Relaxed crystal structures

C8P4N12S8 (P-1), relaxed in r2SCAN+rVV10:
{"group": "P-1", "cell": {"a": 8.086, "b": 7.809, "c": 9.513, "alpha": 99.21, "beta": 104.4, "gamma": 96.05}, "sites": [["C", "2i", 0.0707, 0.2404, 0.1245], ["C", "2i", 0.1967, 0.4999, 0.7269], ["C", "2i", 0.4171, 0.7237, 0.4704], ["C", "2i", 0.4207, 0.0627, 0.8132], ["P", "2i", 0.0731, 0.7593, 0.4211], ["P", "2i", 0.0648, 0.9663, 0.7135], ["N", "2i", 0.0162, 0.8768, 0.8462], ["N", "2i", 0.0504, 0.8847, 0.3065], ["N", "2i", 0.049, 0.817, 0.5786], ["N", "2i", 0.0558, 0.4293, 0.6527], ["N", "2i", 0.2621, 0.6935, 0.4337], ["N", "2i", 0.2672, 0.0568, 0.7926], ["S", "2i", 0.1771, 0.3869, 0.0763], ["S", "2i", 0.3761, 0.6024, 0.8214], ["S", "2i", 0.3793, 0.9191, 0.1562], ["S", "2i", 0.3816, 0.2485, 0.4838]]}

GeSi4C5 (P21), relaxed in r2SCAN+rVV10:
{"group": "P2_1", "cell": {"a": 5.369, "b": 5.096, "c": 8.202, "beta": 109.11}, "sites": [["Ge", "2a", 0.2655, 0, 0.1998], ["Si", "2a", 0.6654, -0.0009, 0.0005], ["Si", "2a", 0.0694, -0.0011, 0.7974], ["Si", "2a", 0.4664, -0.0012, 0.6005], ["Si", "2a", 0.8668, -0.0025, 0.4019], ["C", "2a", 0.2641, 0.3889, 0.1991], ["C", "2a", 0.6659, 0.37, 0.0076], ["C", "2a", 0.0793, 0.3704, 0.7993], ["C", "2a", 0.4584, 0.3701, 0.5926], ["C", "2a", 0.8654, 0.3715, 0.4011]]}

B9C2N9 (Cm), relaxed in r2SCAN+rVV10:
{"group": "Cm", "cell": {"a": 6.689, "b": 37.47, "c": 4.323, "beta": 102.46}, "sites": [["C", "2a", 0, 0, 0], ["C", "2a", 0.0002, 0, 0.3373], ["C", "4b", -0.0002, 0.0325, 0.5098], ["C", "4b", -0.0001, 0.0324, 0.8366], ["B", "4b", -0.0015, 0.0666, 0.0203], ["N", "4b", -0.0011, 0.0655, 0.3562], ["B", "4b", -0.002, 0.0992, 0.5256], ["N", "4b", -0.0019, 0.1, 0.8579], ["B", "4b", -0.0023, 0.1332, 0.0241], ["N", "4b", -0.0018, 0.1326, 0.3575], ["B", "4b", -0.002, 0.1662, 0.5239], ["N", "4b", -0.0016, 0.1664, 0.8575], ["B", "4b", -0.0017, 0.1998, 0.0239], ["N", "4b", -0.0012, 0.1996, 0.3575], ["B", "4b", -0.0014, 0.233, 0.5239], ["N", "4b", -0.0009, 0.2331, 0.8575], ["B", "4b", -0.0012, 0.2664, 0.0239], ["N", "4b", -0.0008, 0.2664, 0.3575], ["B", "4b", -0.0012, 0.2998, 0.5238], ["N", "4b", -0.0008, 0.2998, 0.8574], ["B", "4b", -0.0015, 0.3332, 0.0236], ["N", "4b", -0.001, 0.3331, 0.3573], ["B", "4b", -0.0022, 0.3666, 0.5234], ["N", "4b", -0.0018, 0.3665, 0.857], ["B", "4b", -0.0039, 0.4, 0.0228], ["N", "4b", -0.0031, 0.3999, 0.3566], ["B", "4b", -0.0061, 0.4334, 0.5223], ["N", "4b", -0.0059, 0.4333, 0.8558], ["B", "4b", -0.0091, 0.4667, 0.0216], ["N", "4b", -0.009, 0.4666, 0.3551], ["B", "2a", -0.0095, 0.5, 0.5218], ["N", "2a", -0.0091, 0.5, 0.8551]]}

B13C4N13 (Cc), relaxed in r2SCAN+rVV10:
{"group": "Cc", "cell": {"a": 6.7, "b": 37.455, "c": 4.319, "beta": 102.48}, "sites": [["C", "4a", 0, 0.0159, 0], ["C", "4a", 0.0001, 0.0168, 0.3342], ["C", "4a", -0.0005, 0.0492, 0.5075], ["C", "4a", -0.0003, 0.0485, 0.8333], ["B", "4a", -0.0018, 0.0829, 0.0171], ["N", "4a", -0.0014, 0.0821, 0.3536], ["B", "4a", -0.0022, 0.1158, 0.5228], ["N", "4a", -0.002, 0.1163, 0.8551], ["B", "4a", -0.0022, 0.1496, 0.0212], ["N", "4a", -0.0018, 0.1492, 0.3546], ["B", "4a", -0.0018, 0.1827, 0.5209], ["N", "4a", -0.0014, 0.1829, 0.8546], ["B", "4a", -0.0014, 0.2163, 0.0209], ["N", "4a", -0.001, 0.2161, 0.3546], ["B", "4a", -0.0011, 0.2496, 0.5208], ["N", "4a", -0.0007, 0.2496, 0.8545], ["B", "4a", -0.001, 0.283, 0.0207], ["N", "4a", -0.0005, 0.283, 0.3544], ["B", "4a", -0.0012, 0.3164, 0.5205], ["N", "4a", -0.0008, 0.3164, 0.8542], ["B", "4a", -0.002, 0.3498, 0.0201], ["N", "4a", -0.0016, 0.3498, 0.3539], ["B", "4a", -0.0038, 0.3832, 0.5194], ["N", "4a", -0.003, 0.3832, 0.8534], ["B", "4a", -0.0063, 0.4167, 0.0188], ["N", "4a", -0.006, 0.4165, 0.3524], ["B", "4a", -0.0098, 0.45, 0.5179], ["N", "4a", -0.0096, 0.4499, 0.8514], ["B", "4a", -0.0107, 0.4833, 0.0179], ["N", "4a", -0.0104, 0.4833, 0.3513]]}

AlSi4C4N (R3m), relaxed in r2SCAN+rVV10:
{"group": "R3m", "cell": {"a": 3.077, "c": 37.822}, "sites": [["Si", "3a", 0, 0, 0], ["N", "3a", 0, 0, 0.047], ["Al", "3a", 0, 0, 0.3994], ["C", "3a", 0, 0, 0.4513], ["Si", "3a", 0, 0, 0.1339], ["C", "3a", 0, 0, 0.1843], ["Si", "3a", 0, 0, 0.867], ["C", "3a", 0, 0, 0.9174], ["Si", "3a", 0, 0, 0.6003], ["C", "3a", 0, 0, 0.6508]]}

B9C2N9 (P1), relaxed in r2SCAN+rVV10:
{"group": "P1", "cell": {"a": 5.017, "b": 37.471, "c": 4.323, "alpha": 90, "beta": 98.2, "gamma": 41.7}, "sites": [["C", "1a", 0, 0, 0], ["C", "1a", 0, 0, 0.3373], ["C", "1a", -0.0041, 0.0329, 0.5091], ["C", "1a", -0.0004, 0.9675, 0.51], ["C", "1a", -0.0028, 0.0327, 0.8362], ["C", "1a", 0.0004, 0.9676, 0.8369], ["B", "1a", -0.0127, 0.0679, 0.0188], ["B", "1a", -0.0046, 0.9338, 0.0203], ["N", "1a", -0.0128, 0.0667, 0.3545], ["N", "1a", -0.0024, 0.9347, 0.3566], ["B", "1a", -0.0196, 0.1012, 0.5234], ["B", "1a", -0.0068, 0.9014, 0.5259], ["N", "1a", -0.0231, 0.1022, 0.8549], ["N", "1a", -0.0033, 0.9004, 0.8584], ["B", "1a", -0.0248, 0.1356, 0.0211], ["B", "1a", -0.0095, 0.8678, 0.0238], ["N", "1a", -0.0252, 0.1351, 0.3542], ["N", "1a", -0.0072, 0.8681, 0.3575], ["B", "1a", -0.0247, 0.1685, 0.5208], ["B", "1a", -0.0094, 0.8348, 0.5236], ["N", "1a", -0.0247, 0.1688, 0.8542], ["N", "1a", -0.0085, 0.8344, 0.857], ["B", "1a", -0.024, 0.2021, 0.0208], ["B", "1a", -0.0102, 0.8013, 0.0232], ["N", "1a", -0.0226, 0.2017, 0.3545], ["N", "1a", -0.0094, 0.8014, 0.3569], ["B", "1a", -0.0227, 0.2352, 0.5209], ["B", "1a", -0.0109, 0.7681, 0.5231], ["N", "1a", -0.022, 0.2352, 0.8545], ["N", "1a", -0.0099, 0.7679, 0.8567], ["B", "1a", -0.0221, 0.2686, 0.0211], ["B", "1a", -0.0116, 0.7347, 0.0229], ["N", "1a", -0.0212, 0.2684, 0.3547], ["N", "1a", -0.0108, 0.7347, 0.3565], ["B", "1a", -0.0214, 0.3018, 0.5212], ["B", "1a", -0.0124, 0.7015, 0.5228], ["N", "1a", -0.0205, 0.3018, 0.8548], ["N", "1a", -0.0115, 0.7013, 0.8564], ["B", "1a", -0.0207, 0.3351, 0.0213], ["B", "1a", -0.0131, 0.6681, 0.0226], ["N", "1a", -0.0198, 0.335, 0.3549], ["N", "1a", -0.0123, 0.6681, 0.3563], ["B", "1a", -0.0199, 0.3684, 0.5214], ["B", "1a", -0.0139, 0.6349, 0.5225], ["N", "1a", -0.0191, 0.3684, 0.855], ["N", "1a", -0.013, 0.6348, 0.8561], ["B", "1a", -0.0192, 0.4017, 0.0216], ["B", "1a", -0.0146, 0.6015, 0.0224], ["N", "1a", -0.0183, 0.4017, 0.3552], ["N", "1a", -0.0138, 0.6015, 0.356], ["B", "1a", -0.0184, 0.435, 0.5217], ["B", "1a", -0.0154, 0.5682, 0.5222], ["N", "1a", -0.0175, 0.435, 0.8553], ["N", "1a", -0.0145, 0.5682, 0.8559], ["B", "1a", -0.0177, 0.4683, 0.0218], ["B", "1a", -0.0161, 0.5349, 0.0221], ["N", "1a", -0.0168, 0.4683, 0.3554], ["N", "1a", -0.0153, 0.5349, 0.3557], ["B", "1a", -0.0169, 0.5016, 0.522], ["N", "1a", -0.016, 0.5016, 0.8556]]}

B9C2N9 (P-6m2), relaxed in r2SCAN+rVV10:
{"group": "P-6m2", "cell": {"a": 2.496, "c": 32.64}, "sites": [["C", "1a", 0, 0, 0], ["C", "1c", "1/3", "2/3", 0], ["B", "2h", "1/3", "2/3", 0.1001], ["N", "2i", "2/3", "1/3", 0.1001], ["N", "2h", "1/3", "2/3", 0.2001], ["B", "2i", "2/3", "1/3", 0.2001], ["B", "2h", "1/3", "2/3", 0.3001], ["N", "2i", "2/3", "1/3", 0.3001], ["N", "2h", "1/3", "2/3", 0.4], ["B", "2i", "2/3", "1/3", 0.4], ["B", "1d", "1/3", "2/3", 0.5], ["N", "1f", "2/3", "1/3", 0.5]]}

B9C2N9 (Pm), relaxed in r2SCAN+rVV10:
{"group": "Pm", "cell": {"a": 7.896, "b": 2.495, "c": 42.76, "beta": 123.44}, "sites": [["C", "1a", -0.0592, 0, 1.0071], ["C", "1b", 0, 0.5, -0.0003], ["C", "1b", 0.4109, 0.5, 0.0784], ["C", "1a", 0.4672, 0, 0.0702], ["C", "1a", -0.1795, 0, 0.0226], ["C", "1b", -0.239, 0.5, 0.0301], ["C", "1b", -0.3583, 0.5, 0.0458], ["C", "1a", -0.4167, 0, 0.0536], ["B", "1b", 0.2936, 0.5, 0.0976], ["N", "1a", 0.2378, 1, 0.1066], ["B", "1a", 0.1258, 1, 0.1243], ["N", "1b", 0.0687, 0.5, 0.1329], ["B", "1a", 0.4252, 0, 0.2243], ["N", "1b", 0.3668, 0.5, 0.2327], ["B", "1b", -0.047, 0.5, 0.1498], ["N", "1a", -0.105, 0, 0.1582], ["B", "1a", -0.2237, 0, 0.1744], ["N", "1b", -0.283, 0.5, 0.1826], ["B", "1b", 0.2503, 0.5, 0.2494], ["N", "1a", 0.1918, 0, 0.2578], ["B", "1a", 0.075, 0, 0.2744], ["N", "1a", -0.4588, 1, 0.2075], ["B", "1b", -0.4001, 0.5, 0.1992], ["N", "1a", 0.4906, 0, 0.3578], ["B", "1a", 0.374, 0, 0.3745], ["N", "1b", 0.0163, 0.5, 0.2827], ["B", "1b", -0.1003, 0.5, 0.2994], ["N", "1a", -0.159, 0, 0.3077], ["B", "1a", -0.2756, 0, 0.3244], ["N", "1b", 0.3153, 0.5, 0.3828], ["B", "1b", 0.1987, 0.5, 0.3995], ["N", "1a", 0.1401, 0, 0.4078], ["B", "1b", -0.4508, 0.5, 0.3494], ["N", "1b", -0.3342, 0.5, 0.3328], ["B", "1b", 0.4976, 0.5, 0.4995], ["N", "1a", 0.439, 0, 0.5078], ["B", "1a", 0.0234, 0, 0.4245], ["N", "1b", -0.0352, 0.5, 0.4328], ["B", "1b", -0.1518, 0.5, 0.4495], ["N", "1a", -0.2105, 0, 0.4578], ["B", "1a", 0.3224, 0, 0.5245], ["N", "1b", 0.2637, 0.5, 0.5329], ["B", "1b", 0.1471, 0.5, 0.5495], ["N", "1a", 0.0884, 0, 0.5579], ["B", "1a", -0.3271, 0, 0.4745], ["N", "1b", -0.3857, 0.5, 0.4828], ["B", "1b", 0.446, 0.5, 0.6496], ["N", "1a", 0.3874, 0, 0.6579], ["B", "1a", -0.0282, 0, 0.5745], ["N", "1b", -0.0868, 0.5, 0.5829], ["B", "1b", -0.2035, 0.5, 0.5995], ["N", "1a", -0.2621, 0, 0.6079], ["B", "1a", 0.2707, 0, 0.6746], ["N", "1b", 0.2121, 0.5, 0.6829], ["B", "1b", 0.0955, 0.5, 0.6996], ["N", "1a", 0.0368, 0, 0.7079], ["B", "1a", -0.3787, 0, 0.6245], ["N", "1b", -0.4374, 0.5, 0.6329], ["B", "1b", 0.3945, 0.5, 0.7996], ["N", "1a", 0.3359, 0, 0.808], ["B", "1a", -0.0798, 0, 0.7246], ["N", "1b", -0.1384, 0.5, 0.7329], ["B", "1b", -0.2551, 0.5, 0.7496], ["N", "1a", -0.3137, 0, 0.7579], ["B", "1a", 0.2191, 0, 0.8246], ["N", "1b", 0.1605, 0.5, 0.833], ["B", "1b", 0.0437, 0.5, 0.8496], ["N", "1b", -0.4889, 0.5, 0.783], ["B", "1a", -0.4303, 0, 0.7746], ["N", "1b", 0.4578, 0.5, 0.9327], ["B", "1b", 0.3422, 0.5, 0.9495], ["N", "1a", -0.015, 0, 0.8579], ["B", "1a", -0.1314, 0, 0.8747], ["N", "1b", -0.1897, 0.5, 0.8831], ["B", "1b", -0.3062, 0.5, 0.8998], ["N", "1a", 0.2821, 0, 0.9577], ["B", "1a", 0.1704, 0, 0.9751], ["N", "1b", 0.1099, 0.5, 0.9832], ["B", "1a", -0.4822, 1, 0.9247], ["N", "1a", -0.3644, 0, 0.9082]]}
